Relaxed structures: I4/mmm Ba2ZrS4(110) on Cmc21 Cs2Se3(110)

2 cells of Ba2ZrS4(110) on 2 of Cs2Se3(110), with [1-10] along [1-10]; the film is strained by +3.6% and −0.4% in the plane and −0.7% along its normal. The learned potential PET-MAD placed the film on the substrate, for up to three pairs of terminations. DFT then relaxed up to 6 Å on each side of the interface, with the rest of the substrate held and the rest of the film rigid, and the same atoms of each slab alone.

The interface (28 Ba, 32 Cs, 56 S, 48 Se and 14 Zr atoms), relaxed in r2SCAN+rVV10:
178
Lattice="6.986 0 0 0 16.3369 0 0 0 64" pbc="T T F"
Se 1.18 1.187 6.995
Se 1.18 9.355 6.995
Cs 4.712 0.166 7.06
Cs 4.712 8.334 7.06
Se 6.866 2.558 8.422
Se 6.866 10.727 8.422
Cs 1.022 6.276 9.082
Cs 1.022 14.445 9.082
Se 4.54 5.402 9.306
Se 4.54 13.571 9.306
Se 6.275 1.204 10.283
Cs 2.842 2.294 10.322
Se 6.275 9.372 10.283
Cs 2.842 10.462 10.322
Se 3.899 6.759 11.163
Se 3.899 14.927 11.163
Se 2.385 5.374 12.393
Se 2.385 13.543 12.393
Cs 5.897 4.11 12.542
Cs 5.897 12.279 12.542
Cs 0.321 0.026 13.518
Cs 0.321 8.195 13.518
Se 3.833 1.29 13.668
Se 3.833 9.459 13.668
Se 2.332 2.663 14.911
Se 2.332 10.831 14.911
Cs 3.43 6.387 15.672
Cs 3.43 14.555 15.672
Se 6.979 5.374 15.847
Se 6.979 13.543 15.847
Se 1.695 1.29 16.753
Se 1.695 9.459 16.753
Cs 5.244 2.303 16.928
Cs 5.244 10.471 16.928
Se 6.343 6.747 17.689
Se 6.343 14.915 17.689
Se 4.842 5.374 18.933
Se 4.842 13.543 18.933
Cs 1.368 4.11 19.082
Cs 1.368 12.279 19.082
Cs 2.778 0.026 20.058
Cs 2.778 8.195 20.058
Se 6.289 1.29 20.207
Se 6.289 9.459 20.207
Se 4.789 2.663 21.451
Se 4.789 10.831 21.451
Cs 5.887 6.387 22.212
Cs 5.887 14.555 22.212
Se 2.45 5.374 22.387
Se 2.45 13.543 22.387
Se 4.152 1.29 23.293
Se 4.152 9.459 23.293
Cs 0.715 2.303 23.468
Cs 0.715 10.471 23.468
Se 1.813 6.747 24.229
Se 1.813 14.915 24.229
Se 0.313 5.374 25.473
Se 0.313 13.543 25.473
Cs 3.824 4.11 25.622
Cs 3.824 12.279 25.622
Cs 5.234 0.026 26.598
Cs 5.234 8.195 26.598
Se 1.76 1.29 26.747
Se 1.76 9.459 26.747
Se 0.217 10.904 27.851
Se 0.283 2.672 28.02
Cs 1.198 6.494 28.831
Se 4.813 13.484 28.81
Cs 1.293 14.547 28.81
Se 4.538 5.271 29.056
Se 6.463 9.513 29.634
Se 6.603 1.323 29.872
Cs 2.981 10.211 30.056
Cs 3.137 2.001 30.153
Se 4.458 7.022 30.645
Se 4.256 14.713 30.76
Cs 6.54 12.242 31.749
Cs 6.647 4.447 31.795
Se 3.009 13.088 31.982
Se 2.995 6.361 32.557
S 3.188 0.351 33.25
S 6.467 8.43 33.167
Zr 1.495 8.267 34.415
S 1.934 10.8 34.581
Zr 5.095 0.226 34.684
S 5.515 2.776 34.819
S 5.497 14.03 34.874
Ba 2.048 14.11 34.9
S 1.497 5.717 35.036
Ba 5.254 6.018 35.039
Ba 5.233 10.723 35.032
Ba 1.974 2.65 35.109
S 0.358 0.208 36.126
S 3.561 8.324 36.265
S 0.136 8.442 36.529
S 3.808 0.236 36.693
Zr 1.732 0.166 38.133
Zr 5.221 8.358 38.1
Ba 1.745 6.087 38.25
Ba 1.796 10.639 38.214
S 5.201 11.017 38.219
S 1.788 13.885 38.214
Ba 5.326 14.195 38.247
Ba 5.348 2.56 38.279
S 1.78 2.836 38.27
S 5.246 5.732 38.254
S 0.006 0.203 39.902
S 3.499 0.203 39.901
S 0.006 8.371 39.901
S 3.498 8.371 39.902
Zr 5.245 0.203 41.642
Ba 1.751 2.54 41.643
S 5.245 2.84 41.646
S 1.751 5.734 41.639
Ba 5.246 6.034 41.642
Zr 1.752 8.371 41.642
Ba 5.244 10.709 41.643
S 1.752 11.008 41.646
S 5.244 13.902 41.639
Ba 1.753 14.203 41.642
S 0.006 0.203 43.382
S 3.498 0.203 43.383
S 0.006 8.371 43.383
S 3.499 8.371 43.382
Zr 1.752 0.203 45.124
Ba 5.244 2.54 45.124
S 1.752 2.84 45.127
S 5.244 5.734 45.12
Ba 1.753 6.034 45.123
Zr 5.245 8.371 45.124
Ba 1.751 10.709 45.124
S 5.245 11.008 45.127
S 1.751 13.902 45.12
Ba 5.246 14.203 45.123
S 0.006 0.203 46.865
S 3.499 0.203 46.864
S 0.006 8.371 46.864
S 3.498 8.371 46.865
Zr 5.245 0.203 48.605
Ba 1.751 2.54 48.606
S 5.245 2.84 48.608
S 1.751 5.734 48.601
Ba 5.246 6.034 48.604
Zr 1.752 8.371 48.605
Ba 5.244 10.709 48.606
S 1.752 11.008 48.608
S 5.244 13.902 48.601
Ba 1.753 14.203 48.604
S 0.006 0.203 50.345
S 3.498 0.203 50.346
S 0.006 8.371 50.346
S 3.499 8.371 50.345
Ba 5.336 2.543 51.989
S 1.75 2.842 52.042
S 5.241 5.728 52.038
Ba 1.844 6.029 51.986
Ba 1.843 10.711 51.989
S 5.243 11.011 52.042
S 1.748 13.897 52.038
Ba 5.337 14.198 51.986
Zr 1.716 0.199 52.128
Zr 5.209 8.367 52.128
S 3.81 0.198 53.519
S 0.317 8.367 53.519
S 0.335 0.201 54.134
S 3.828 8.369 54.134
Ba 1.938 2.645 55.289
Ba 5.44 5.927 55.288
Ba 5.431 10.813 55.289
Ba 1.947 14.096 55.288
S 5.457 2.735 55.415
S 1.962 5.837 55.423
S 1.964 10.903 55.415
S 5.455 14.005 55.423
Zr 5.04 0.2 55.557
Zr 1.547 8.368 55.557
S 3.139 0.211 56.983
S 6.632 8.379 56.983

The strained slab of I4/mmm Ba2ZrS4(110) alone (28 Ba, 56 S and 14 Zr atoms), relaxed in r2SCAN+rVV10:
98
Lattice="6.986 0 0 0 16.3369 0 0 0 38.4" pbc="T T F"
S 3.157 0.183 7.336
S 6.646 8.349 7.336
Zr 5.046 0.182 8.763
Zr 1.551 8.348 8.76
S 1.961 5.811 8.945
S 1.955 10.886 8.948
Ba 1.972 2.624 9.048
S 5.453 2.719 8.951
Ba 5.463 5.907 9.047
Ba 5.464 10.793 9.047
S 5.444 13.979 8.951
Ba 1.979 14.073 9.046
S 0.353 0.177 10.188
S 3.841 8.35 10.193
S 3.796 0.183 10.792
S 0.3 8.345 10.789
Zr 1.722 0.18 12.2
Zr 5.214 8.349 12.2
Ba 5.328 2.523 12.334
S 1.762 2.821 12.299
S 5.256 5.709 12.301
Ba 1.836 6.008 12.333
Ba 1.833 10.688 12.331
S 5.26 10.989 12.299
S 1.766 13.877 12.3
Ba 5.328 14.177 12.332
S 0.004 0.181 13.983
S 3.498 0.181 13.982
S 0.005 8.35 13.982
S 3.497 8.35 13.983
Zr 5.244 0.181 15.723
Ba 1.75 2.519 15.724
S 5.244 2.818 15.727
S 1.75 5.712 15.72
Ba 5.245 6.013 15.723
Zr 1.751 8.35 15.723
Ba 5.243 10.687 15.724
S 1.751 10.987 15.727
S 5.242 13.881 15.72
Ba 1.751 14.181 15.723
S 0.005 0.181 17.463
S 3.497 0.181 17.464
S 0.004 8.35 17.464
S 3.498 8.35 17.463
Zr 1.751 0.181 19.205
Ba 5.243 2.519 19.205
S 1.751 2.818 19.208
S 5.242 5.712 19.201
Ba 1.751 6.013 19.204
Zr 5.244 8.35 19.205
Ba 1.75 10.687 19.205
S 5.244 10.987 19.208
S 1.75 13.881 19.201
Ba 5.245 14.181 19.204
S 0.004 0.181 20.945
S 3.498 0.181 20.945
S 0.005 8.35 20.945
S 3.497 8.35 20.945
Zr 5.244 0.181 22.686
Ba 1.75 2.519 22.686
S 5.244 2.818 22.689
S 1.75 5.712 22.682
Ba 5.245 6.013 22.685
Zr 1.751 8.35 22.686
Ba 5.243 10.687 22.686
S 1.751 10.987 22.689
S 5.242 13.881 22.682
Ba 1.751 14.181 22.685
S 0.005 0.181 24.426
S 3.497 0.181 24.427
S 0.004 8.35 24.427
S 3.498 8.35 24.426
Ba 5.335 2.521 26.07
S 1.749 2.821 26.123
S 5.239 5.707 26.119
Ba 1.843 6.008 26.067
Ba 1.842 10.69 26.07
S 5.242 10.989 26.123
S 1.746 13.875 26.119
Ba 5.336 14.176 26.067
Zr 1.715 0.177 26.209
Zr 5.208 8.346 26.209
S 3.809 0.177 27.6
S 0.316 8.345 27.6
S 0.334 0.179 28.215
S 3.827 8.347 28.215
Ba 1.937 2.623 29.37
Ba 5.439 5.906 29.369
Ba 5.43 10.792 29.37
Ba 1.946 14.074 29.369
S 5.456 2.713 29.496
S 1.961 5.815 29.504
S 1.963 10.882 29.496
S 5.454 13.984 29.504
Zr 5.039 0.179 29.637
Zr 1.546 8.347 29.637
S 3.138 0.189 31.064
S 6.631 8.358 31.064
